Relaxed crystal structures

Ca2GaPN4 (Pmn21), relaxed in r2SCAN:
{"group": "Pmn2_1", "cell": {"a": 6.347, "b": 6.28, "c": 5.276}, "sites": [["Ca", "4b", 0.2477, 0.1839, 0], ["Ga", "2a", 0, 0.3579, 0.4801], ["P", "2a", 0, 0.6568, 0.975], ["N", "2a", 0, 0.4294, 0.1261], ["N", "2a", 0, 0.6101, 0.6711], ["N", "4b", 0.2192, 0.8049, 0.0369]]}

Mg2GaAsN4 (Pmn21), relaxed in r2SCAN:
{"group": "Pmn2_1", "cell": {"a": 6.317, "b": 5.747, "c": 5.189}, "sites": [["Mg", "4b", 0.2484, 0.1689, 0], ["Ga", "2a", 0, 0.3485, 0.4945], ["As", "2a", 0, 0.6612, 0.992], ["N", "2a", 0, 0.3714, 0.1197], ["N", "2a", 0, 0.6542, 0.647], ["N", "4b", 0.2359, 0.8179, 0.0963]]}

Mg2AlAsN4 (Pmn21), relaxed in r2SCAN:
{"group": "Pmn2_1", "cell": {"a": 6.265, "b": 5.725, "c": 5.134}, "sites": [["Mg", "4b", 0.2485, 0.1693, 0], ["Al", "2a", 0, 0.3481, 0.4931], ["As", "2a", 0, 0.6598, 0.9898], ["N", "2a", 0, 0.3728, 0.1273], ["N", "2a", 0, 0.6458, 0.6417], ["N", "4b", 0.2416, 0.8146, 0.0897]]}

Mg2InAsN4 (Pmn21), relaxed in r2SCAN:
{"group": "Pmn2_1", "cell": {"a": 6.605, "b": 5.79, "c": 5.341}, "sites": [["Mg", "4b", 0.248, 0.1683, 0], ["In", "2a", 0, 0.346, 0.4989], ["As", "2a", 0, 0.6731, 0.9935], ["N", "2a", 0, 0.3742, 0.0917], ["N", "2a", 0, 0.6857, 0.6577], ["N", "4b", 0.22, 0.8254, 0.1099]]}
